Relaxed surfaces of CaPt4Ga2 (P42/mnm)

Miller indices refer to the conventional cell with roughly a = 7.7 Å, c = 4.0 Å. A slab's termination, or an adsorbate's site, needn't be the most stable one. Unless it was free, the lattice is the bulk crystal's, which may come from another functional.

A (100) slab (8 Ca, 16 Ga and 32 Pt atoms), relaxed in PBEsol:
56
Lattice="7.7171 0 0 0 7.966 0 0 0 30.4541" pbc="T T F"
Ca 4.013 5.975 7.832
Pt 6.727 4.124 8.45
Pt 6.727 7.825 8.45
Pt 0.911 5.975 8.663
Pt 0.54 1.992 8.981
Ga 2.132 0.099 9.14
Ga 2.132 3.884 9.14
Ga 5.657 1.992 9.242
Ga 6.094 5.975 9.836
Pt 4.465 4 10.103
Pt 4.465 7.95 10.103
Pt 2.645 5.975 10.733
Pt 2.623 1.992 10.763
Ca 0.003 0.124 11.336
Ca 0.003 3.859 11.336
Pt 5.13 1.992 11.954
Pt 5.124 5.975 12.059
Pt 3.231 3.994 12.662
Pt 3.231 7.955 12.662
Ga 1.778 1.992 13.136
Ga 1.704 5.975 13.058
Ga 5.612 0.02 13.486
Ga 5.612 3.963 13.486
Pt 7.092 1.992 13.945
Pt 7.081 5.975 13.991
Pt 1.254 3.992 14.591
Pt 1.254 7.957 14.591
Ca 3.829 5.975 15.204
Ca 3.888 1.992 15.25
Pt 6.463 0.009 15.864
Pt 6.463 3.974 15.864
Pt 0.636 1.992 16.463
Pt 0.625 5.975 16.509
Ga 2.105 4.003 16.968
Ga 2.105 7.946 16.968
Ga 5.939 5.975 17.318
Ga 6.013 1.992 17.397
Pt 4.486 0.011 17.792
Pt 4.486 3.972 17.792
Pt 2.593 1.992 18.395
Pt 2.587 5.975 18.5
Ca 7.714 4.107 19.118
Ca 7.714 7.842 19.118
Pt 5.072 1.992 19.721
Pt 5.094 5.975 19.691
Pt 3.252 0.016 20.352
Pt 3.252 3.967 20.352
Ga 1.623 1.992 20.618
Ga 2.06 5.975 21.212
Ga 5.585 4.082 21.314
Ga 5.585 7.867 21.314
Pt 7.177 5.975 21.473
Pt 6.806 1.992 21.791
Pt 0.99 0.141 22.004
Pt 0.99 3.842 22.004
Ca 3.704 1.992 22.622

A (100) slab (4 Ca, 8 Ga and 16 Pt atoms), relaxed in PBEsol with the first 12 atoms held:
28
Lattice="3.983 0 0 0 7.7171 0 0 0 29.8172" pbc="T T F"
Pt 1.992 5.117 12.005
Pt 0 3.222 12.627
Ga 1.992 1.741 13.109
Ga 0 5.599 13.486
Pt 1.992 7.08 13.968
Pt 0 1.259 14.59
Ca 1.992 3.859 15.227
Pt 0 6.458 15.864
Pt 1.992 0.637 16.486
Ga 0 2.118 16.968
Ga 1.992 5.976 17.345
Pt 0 4.495 17.827
Ca 1.992 3.994 7.802
Pt 0 6.56 8.346
Pt 1.992 0.668 8.761
Ga 0 2.053 9.121
Ga 1.992 6.062 9.737
Pt 0 4.421 10.061
Pt 1.992 2.595 10.73
Ca 0 0.06 11.388
Pt 1.992 2.58 18.456
Ca 0 0.069 19.164
Pt 1.992 5.065 19.713
Pt 0 3.238 20.284
Ga 1.992 2.095 21.144
Ga 0 5.547 21.296
Pt 1.992 7.069 21.465
Pt 0 0.952 21.962

A (211) slab (8 Ca, 16 Ga and 32 Pt atoms), relaxed in PBEsol:
56
Lattice="8.6843 0 0 -3.6536 10.472 0 0 0 24.5567" pbc="T T F"
Ga 4.388 1.671 7.638
Pt 2.071 10.073 7.657
Ga -0.008 1.514 7.83
Pt 3.479 7.626 8.05
Pt 2.155 2.751 8.164
Ca 4.912 4.841 8.302
Pt 1.827 5.573 8.412
Pt -0.273 3.883 8.51
Ca -1.188 10.093 8.523
Ga 1.077 8.036 8.598
Pt -0.85 6.497 8.723
Pt 6.487 1.846 9.011
Ga 5.713 7.748 9.012
Pt 4.433 9.981 9.123
Pt 3.902 2.008 10.146
Ga 2.558 4.157 10.284
Pt 1.742 10.008 10.354
Ga 6.843 3.883 10.453
Pt 0.31 5.172 10.871
Ca 3.104 7.208 10.892
Pt -0.039 8.003 10.947
Ca 0.678 1.941 10.992
Pt 6.402 6.313 11.013
Pt -2.607 9.098 11.195
Ga -0.444 10.443 11.48
Pt 4.66 4.26 11.621
Ga 3.852 10.164 11.646
Pt 6.141 1.851 11.776
Pt 2.094 4.425 12.781
Pt 3.574 2.015 12.935
Ga 0.729 6.584 12.911
Ga 5.025 6.304 13.077
Pt -1.496 7.65 13.361
Pt -1.821 10.435 13.544
Ca -1.128 4.335 13.564
Pt 4.62 8.744 13.609
Pt 7.925 1.104 13.686
Ca 1.477 9.54 13.665
Ga 1.391 2.393 14.103
Pt 2.839 6.739 14.203
Ga 5.676 2.119 14.273
Pt 4.333 4.268 14.41
Pt 0.148 6.766 15.433
Pt 1.748 4.43 15.546
Ga -1.132 9 15.545
Pt -3.253 10.25 15.834
Pt -0.177 2.393 16.046
Ca 5.769 6.655 16.034
Ga 3.504 8.712 15.959
Pt 6.408 0.702 16.145
Ca 3.323 1.435 16.255
Pt 6.08 3.525 16.392
Pt 1.102 9.121 16.507
Ga -0.442 4.761 16.727
Ga 3.846 4.605 16.919
Pt 2.51 6.675 16.9

A (221) slab (10 Ca, 20 Ga and 40 Pt atoms), relaxed in PBEsol with the first 21 atoms held:
70
Lattice="10.9136 0 0 5.4568 9.6558 0 0 0 26.0549" pbc="T T F"
Pt 9.526 9.508 11.249
Pt 12.302 9.508 11.249
Ga 5.457 1.895 11.792
Ca 10.914 6.572 12.012
Ga 10.914 1.594 12.232
Pt 9.526 3.636 12.775
Pt 12.302 3.636 12.775
Pt 2.289 0.987 13.118
Pt 8.625 0.987 13.118
Ca 5.457 8.215 13.137
Ga 8.452 8.215 13.137
Ga 13.376 8.215 13.137
Pt 7.745 5.788 13.157
Pt 14.082 5.788 13.157
Pt 4.069 3.139 13.5
Pt 6.845 3.139 13.5
Ga 5.457 5.181 14.043
Ca 5.457 0.202 14.263
Ga 10.914 4.88 14.483
Pt 9.526 6.922 15.025
Pt 12.302 6.922 15.025
Ca 5.457 9.199 7.596
Ga 5.457 4.757 7.695
Pt 3.997 6.629 8.451
Pt 6.917 6.629 8.451
Ga 2.484 1.599 8.568
Ga 8.429 1.599 8.568
Pt 3.262 4.024 8.636
Pt 7.652 4.024 8.636
Pt 8.52 8.83 8.728
Pt 13.307 8.83 8.728
Ca 5.457 1.683 8.759
Pt 9.56 6.168 9.076
Pt 12.267 6.168 9.076
Ga 10.914 8.294 9.348
Ca 10.914 3.416 9.674
Ga 5.457 7.906 10.088
Pt 1.368 0.375 10.489
Pt 9.546 0.375 10.489
Pt 3.155 2.483 10.909
Pt 7.758 2.483 10.909
Ca 5.457 4.903 10.874
Ga 8.47 4.917 10.892
Ga 13.357 4.917 10.892
Pt 7.712 7.352 10.94
Pt 14.115 7.352 10.94
Pt 8.611 4.278 15.345
Pt 13.216 4.278 15.345
Pt 7.643 9.068 15.32
Pt 14.184 9.068 15.32
Ca 10.914 1.699 15.428
Ga 2.995 1.844 15.386
Ga 7.918 1.844 15.386
Pt 4.07 6.402 15.743
Pt 6.843 6.402 15.743
Ca 5.457 3.398 16.608
Ga 5.457 8.177 16.821
Ga 10.914 8.171 16.916
Pt 4.118 0.666 17.201
Pt 6.795 0.666 17.201
Ca 10.914 5.112 17.511
Pt 8.531 7.685 17.499
Pt 13.296 7.685 17.499
Pt 2.211 2.837 17.654
Pt 8.703 2.837 17.654
Ga 7.981 5.27 17.663
Ga 13.846 5.27 17.663
Pt 1.488 0.276 17.767
Pt 9.425 0.276 17.767
Ga 10.914 2.089 18.596

A (111) slab (16 Ca, 32 Ga and 64 Pt atoms), relaxed in PBEsol:
112
Lattice="10.9136 0 0 0 13.5116 0 0 0 27.8886" pbc="T T F"
Ga 5.457 6.91 7.647
Ga 2.752 10.311 7.611
Ga 8.162 10.311 7.611
Ga 0 13.486 7.711
Ca 5.457 3.622 7.842
Pt 2.238 12.613 8.395
Pt 8.675 12.613 8.395
Pt 3.434 5.846 8.522
Pt 7.48 5.846 8.522
Pt 3.956 8.52 8.812
Pt 6.957 8.52 8.812
Pt 1.447 1.609 8.939
Pt 9.466 1.609 8.939
Ca 0 4.789 8.974
Ca 5.457 11.736 8.952
Pt 4.092 0.933 9.409
Pt 6.821 0.933 9.409
Pt 1.346 7.599 9.429
Pt 9.567 7.599 9.429
Pt 3.14 3.521 9.853
Pt 7.773 3.521 9.853
Pt 2.313 10.324 10.03
Pt 8.601 10.324 10.03
Ga 0 9.504 10.407
Ga 5.457 2.693 10.608
Ca 5.457 5.924 10.739
Ca 0 12.674 10.702
Ga 0 2.354 10.824
Ga 2.431 5.831 10.768
Ga 8.483 5.831 10.768
Ga 5.457 9.152 10.755
Ga 3.034 12.641 10.776
Ga 7.88 12.641 10.776
Pt 3.238 8.154 11.52
Pt 7.675 8.154 11.52
Pt 2.255 1.411 11.564
Pt 8.659 1.411 11.564
Pt 1.397 4.008 12.085
Pt 9.516 4.008 12.085
Pt 4.075 10.782 12.102
Pt 6.839 10.782 12.102
Ca 0 7.105 12.275
Ca 5.457 0.3 12.374
Pt 4.066 3.308 12.598
Pt 6.848 3.308 12.598
Pt 1.363 10.027 12.598
Pt 9.551 10.027 12.598
Pt 3.183 5.923 13.159
Pt 7.731 5.923 13.159
Pt 2.293 12.676 13.175
Pt 8.621 12.676 13.175
Ga 5.457 5.019 13.814
Ga 0 11.815 13.753
Ga 2.469 8.212 13.93
Ca 5.457 8.22 13.905
Ga 8.444 8.212 13.93
Ca 0 1.462 13.984
Ga 2.987 1.47 13.959
Ga 7.926 1.47 13.959
Ga 0 4.663 14.074
Ga 5.457 11.378 14.136
Pt 2.274 3.759 14.73
Pt 8.64 3.759 14.73
Pt 3.164 10.517 14.714
Pt 7.75 10.517 14.714
Pt 1.391 6.374 15.29
Pt 9.522 6.374 15.29
Pt 4.094 13.167 15.29
Pt 6.819 13.167 15.29
Ca 0 9.382 15.515
Ca 5.457 2.577 15.614
Pt 4.06 5.674 15.803
Pt 6.854 5.674 15.803
Pt 1.382 12.411 15.786
Pt 9.532 12.411 15.786
Pt 3.202 8.271 16.325
Pt 7.711 8.271 16.325
Pt 2.219 1.528 16.369
Pt 8.695 1.528 16.369
Ga 0 0.531 17.134
Ca 0 3.758 17.149
Ga 3.026 3.851 17.121
Ga 7.888 3.851 17.121
Ga 5.457 7.329 17.064
Ga 2.423 10.553 17.112
Ga 8.49 10.553 17.112
Ca 5.457 10.52 17.186
Ga 0 6.989 17.281
Ga 5.457 0.178 17.481
Pt 3.144 12.869 17.859
Pt 7.77 12.869 17.859
Pt 2.317 6.162 18.035
Pt 8.597 6.162 18.035
Pt 4.111 2.083 18.459
Pt 6.803 2.083 18.459
Pt 1.365 8.749 18.479
Pt 9.549 8.749 18.479
Ca 5.457 4.893 18.915
Pt 4.009 8.073 18.949
Pt 6.904 8.073 18.949
Ca 0 11.457 18.937
Pt 1.5 1.162 19.076
Pt 9.413 1.162 19.076
Pt 2.023 3.836 19.366
Pt 8.891 3.836 19.366
Pt 3.219 10.581 19.494
Pt 7.695 10.581 19.494
Ca 0 6.06 20.047
Ga 0 2.772 20.242
Ga 5.457 9.708 20.177
Ga 2.705 12.883 20.277
Ga 8.208 12.883 20.277

A (201) slab (8 Ca, 16 Ga and 32 Pt atoms), relaxed in PBEsol:
56
Lattice="7.7171 0 0 0 11.091 0 0 0 25.683" pbc="T T F"
Pt 5.024 1.887 7.707
Ga 5.545 4.285 7.875
Pt 4.355 10.152 7.883
Ca 4.047 7.19 8.083
Ga 1.987 9.677 8.157
Pt 2.599 1.033 8.593
Pt 3.214 3.673 8.605
Pt 7.053 6.031 8.901
Pt 6.435 8.791 8.91
Ga 6.13 0.247 9.166
Ca 0.151 2.824 9.198
Ga 1.748 5.504 9.309
Pt 1.177 7.907 9.708
Pt 0.643 10.673 9.952
Pt 5.09 4.769 10.35
Pt 4.477 1.911 10.424
Ga 5.627 7.211 10.648
Ca 3.946 9.91 10.773
Ga 2.106 1.401 10.994
Pt 2.541 3.903 11.223
Pt 3.206 6.622 11.175
Pt 6.456 0.589 11.731
Pt 7.101 8.936 11.719
Ga 5.989 3.098 11.98
Ca 0.061 5.689 12.091
Ga 1.775 8.377 12.193
Pt 0.601 2.49 12.634
Pt 1.235 10.808 12.633
Pt 4.46 4.838 13.048
Pt 5.093 7.611 13.05
Ga 5.634 10.042 13.49
Ca 3.919 1.639 13.592
Ga 2.131 4.23 13.703
Pt 2.597 6.739 13.952
Pt 3.243 9.483 13.964
Pt 7.064 0.706 14.507
Pt 6.399 3.425 14.46
Ga 5.965 5.926 14.689
Ca 0.087 8.509 14.91
Ga 1.769 0.117 15.035
Pt 1.231 2.559 15.333
Pt 0.619 5.417 15.259
Pt 4.502 7.746 15.731
Pt 5.036 10.512 15.975
Ga 5.607 1.824 16.374
Ca 4.009 4.504 16.485
Ga 2.272 7.081 16.517
Pt 3.195 1.296 16.782
Pt 2.577 9.628 16.773
Pt 7.073 3.655 17.078
Pt 6.458 6.295 17.09
Ga 5.846 8.742 17.526
Ca 0.188 0.138 17.6
Ga 1.687 3.043 17.808
Pt 0.496 8.267 17.8
Pt 1.166 5.441 17.976

A (101) slab (6 Ca, 12 Ga and 24 Pt atoms), relaxed in PBEsol:
42
Lattice="7.7171 0 0 0 8.6843 0 0 0 25.6382" pbc="T T F"
Ca 7.547 0.133 7.802
Pt 7.204 3.01 8.367
Pt 4.528 7.491 8.361
Ga 1.869 2.521 8.484
Ga 2.243 6.674 8.502
Pt 5.146 1.415 9.023
Pt 6.516 5.857 8.987
Pt 2.596 0.37 9.463
Pt 1.233 4.721 9.543
Ga 5.47 3.801 9.946
Ga 6.008 8.077 10.215
Pt 0.65 7.276 10.436
Pt 3.234 2.909 10.49
Ca 7.641 1.92 11.073
Ca 3.891 6.175 11.088
Pt 7.066 5.032 11.627
Pt 4.436 0.686 11.698
Ga 1.749 4.327 11.987
Ga 2.06 8.64 11.96
Pt 5.116 3.301 12.521
Pt 6.408 7.623 12.591
Pt 2.549 2.2 13.048
Pt 1.258 6.522 13.117
Ga 5.918 1.182 13.678
Ga 5.607 5.496 13.651
Pt 0.578 0.452 13.94
Pt 3.207 4.791 14.011
Ca 0.032 3.648 14.55
Ca 3.782 7.903 14.565
Pt 7.093 6.914 15.149
Pt 4.508 2.546 15.202
Ga 2.149 1.746 15.424
Ga 1.612 6.021 15.692
Pt 5.091 5.102 16.095
Pt 6.455 0.769 16.175
Pt 1.287 8.408 16.615
Pt 2.657 3.965 16.651
Ga 6.102 3.149 17.136
Ga 5.727 7.302 17.154
Pt 0.67 2.331 17.277
Pt 3.346 6.812 17.271
Ca 3.689 1.005 17.836

A (311) slab (10 Ca, 20 Ga and 40 Pt atoms), relaxed in PBEsol with the first 28 atoms held:
70
Lattice="8.6843 0 0 3.2039 13.1262 0 0 0 24.7809" pbc="T T F"
Pt 3.551 3.913 10.64
Ca 7.546 6.321 10.834
Pt 2.856 8.729 11.028
Pt 1.807 2.031 11.699
Pt 7.894 3.125 11.725
Ga 1.322 4.512 11.672
Pt 4.322 6.413 11.689
Ga 7.601 11.215 11.773
Ca 5.031 1.189 11.875
Ga 5.664 4.29 11.976
Pt 5.372 12.38 12.024
Pt 8.254 0.348 12.051
Pt 8.943 9.091 12.061
Ga 3.259 10.993 12.078
Pt 1.725 6.776 12.721
Ca 5.719 9.184 12.915
Pt 9.714 11.592 13.109
Pt 8.665 4.894 13.78
Pt 6.067 5.988 13.806
Ga 8.18 7.375 13.753
Pt 2.496 9.277 13.77
Ga 2.57 0.951 13.854
Ca 3.204 4.052 13.956
Pt 9.025 2.117 14.105
Pt 6.428 3.211 14.131
Ga 3.838 7.153 14.057
Pt 7.116 11.954 14.142
Ga 6.912 0.73 14.159
Ga 8.308 11.904 7.547
Ga 2.558 5.435 7.603
Pt 8.744 9.427 7.616
Pt 6.182 10.415 7.718
Ga 4.226 11.852 7.683
Ga 6.867 5.305 7.844
Ca 3.225 8.711 7.764
Pt 9.017 6.574 7.908
Pt 10.677 12.836 7.854
Pt 3.925 3.439 7.992
Pt 6.589 7.776 7.998
Pt 5.283 1.133 8.626
Ca 9.322 3.508 8.824
Pt 4.68 5.91 8.93
Ga 2.998 1.655 9.456
Pt 6.224 3.599 9.524
Pt 6.801 12.321 9.62
Pt 0.944 0.268 9.653
Ga 9.452 8.339 9.687
Ga 7.441 1.396 9.821
Pt 2.102 6.242 10.001
Ga 5.08 8.124 10.008
Pt 4.601 10.607 9.968
Ca 10.018 11.321 9.961
Pt 7.191 9.46 10.07
Pt 8.589 9.637 14.822
Ca 4.023 12.027 15.027
Pt 4.694 1.435 15.311
Pt 6.688 7.791 15.747
Pt 4.262 8.983 15.835
Pt 9.314 12.193 15.857
Ga 9.239 3.8 16.031
Pt 7.187 5.136 16.102
Ca 10.092 6.869 16.063
Ga 10.687 10.163 16.117
Pt 2.023 1.707 16.215
Pt 4.552 6.184 16.2
Ga 6.483 10.231 16.17
Ga 5.179 3.677 16.347
Pt 6.603 12.632 16.623
Pt 2.812 4.3 16.751
Ca 7.465 1.495 16.917

A (301) slab (10 Ca, 20 Ga and 40 Pt atoms), relaxed in PBEsol:
70
Lattice="7.7171 0 0 0 14.2244 0 0 0 25.8244" pbc="T T F"
Ca 3.975 14.001 7.745
Ga 5.543 11.2 7.909
Ga 6.025 4.045 7.962
Pt 5.061 8.8 8.142
Pt 6.414 1.597 8.182
Pt 7.026 13.133 8.62
Pt 4.417 5.906 8.712
Pt 0.643 3.457 8.782
Pt 3.205 10.678 8.753
Ga 1.916 5.578 9
Pt 1.194 0.826 9.118
Ga 1.691 12.586 9.132
Pt 2.739 7.973 9.212
Ca 0.117 9.938 9.47
Ca 3.756 3.027 9.652
Ga 6.083 7.426 9.905
Ga 5.582 0.373 10.14
Pt 6.502 4.973 10.262
Pt 5.085 12.118 10.265
Pt 0.679 6.966 10.756
Pt 4.51 9.329 10.829
Pt 3.195 14.08 10.765
Pt 7.124 2.21 10.902
Pt 1.303 4.281 11.266
Pt 2.545 11.421 11.281
Ga 1.763 1.768 11.471
Ga 2.122 8.932 11.456
Ca 3.851 6.289 11.734
Ca 0.049 13.357 11.813
Ga 5.614 3.684 12.222
Ga 5.996 10.782 12.176
Pt 6.489 8.266 12.333
Pt 5.106 1.185 12.431
Pt 3.256 3.191 12.904
Pt 7.114 5.586 12.921
Pt 0.611 10.307 12.91
Pt 4.469 12.694 12.915
Pt 1.248 7.591 13.393
Pt 2.63 0.511 13.491
Ga 1.756 5.092 13.602
Ga 2.138 12.219 13.648
Ca 3.908 9.644 14.011
Ca 7.71 2.488 14.09
Ga 5.622 7.009 14.354
Ga 5.981 14.069 14.369
Pt 6.403 11.58 14.543
Pt 5.161 4.495 14.559
Pt 3.265 6.566 14.922
Pt 0.652 13.672 14.995
Pt 4.537 1.811 15.068
Pt 7.054 8.921 15.06
Pt 2.644 3.804 15.563
Pt 1.226 10.883 15.559
Ga 1.724 8.404 15.685
Ga 2.224 1.351 15.919
Ca 7.615 5.749 16.172
Ca 3.975 13.063 16.354
Pt 6.597 0.804 16.613
Pt 5.053 7.951 16.706
Ga 5.549 10.415 16.692
Ga 5.774 3.198 16.825
Pt 4.502 5.32 17.042
Pt 0.559 2.87 17.112
Pt 7.064 12.323 17.071
Pt 3.167 9.868 17.204
Pt 2.555 7.18 17.643
Pt 1.203 14.201 17.683
Ga 2.166 4.731 17.862
Ga 1.685 11.801 17.916
Ca 0.116 9 18.079

A (310) slab (10 Ca, 20 Ga and 40 Pt atoms), relaxed in PBEsol:
70
Lattice="3.983 0 0 0 24.4035 0 0 0 26.9835" pbc="T T F"
Ga 1.992 24.21 7.405
Pt 1.992 7.345 8.144
Ga 0 20.933 8.279
Ga 0 8.718 8.443
Pt 0 17.613 8.504
Pt 1.992 19.415 8.546
Pt 0 23.493 8.508
Ca 1.992 14.186 8.631
Ca 0 2.372 8.783
Pt 0 5.779 8.812
Pt 1.992 10.103 8.928
Pt 0 11.957 8.936
Pt 1.992 21.899 9.588
Ga 1.992 4.64 9.658
Ga 1.992 17.134 9.833
Pt 1.992 0.261 10.04
Pt 0 9.896 10.847
Ga 0 13.515 10.838
Pt 0 16.011 10.824
Pt 1.992 11.968 10.902
Ca 1.992 7.367 10.982
Ca 0 19.458 10.96
Pt 1.992 2.703 11.267
Pt 0 4.651 11.316
Pt 0 23.036 11.264
Ga 0 1.118 11.398
Pt 1.992 14.464 12.055
Ga 1.992 21.714 12.099
Ga 1.992 9.975 12.418
Pt 1.992 17.256 12.4
Pt 0 2.693 13.318
Pt 1.992 4.677 13.318
Ga 0 6.226 13.288
Pt 0 8.735 13.355
Ca 1.992 0 13.492
Ca 0 12.202 13.492
Pt 0 15.669 13.628
Ga 0 18.178 13.695
Pt 1.992 19.726 13.666
Pt 0 21.71 13.665
Pt 1.992 7.147 14.583
Ga 1.992 14.429 14.566
Ga 1.992 2.69 14.885
Pt 1.992 9.939 14.929
Ga 0 23.285 15.586
Pt 0 1.367 15.719
Pt 0 19.752 15.668
Pt 1.992 21.701 15.717
Ca 0 4.945 16.024
Ca 1.992 17.037 16.002
Ga 0 10.889 16.146
Pt 1.992 12.436 16.082
Pt 0 14.508 16.136
Pt 0 8.392 16.16
Pt 1.992 24.142 16.943
Ga 1.992 7.269 17.15
Ga 1.992 19.764 17.326
Pt 1.992 2.505 17.395
Pt 0 12.446 18.048
Pt 1.992 14.3 18.055
Pt 0 18.625 18.172
Ca 0 22.031 18.201
Pt 1.992 4.988 18.438
Ca 1.992 10.217 18.353
Pt 0 0.911 18.475
Pt 0 6.791 18.48
Ga 0 15.685 18.541
Ga 0 3.471 18.704
Pt 1.992 17.058 18.84
Ga 1.992 0.193 19.578
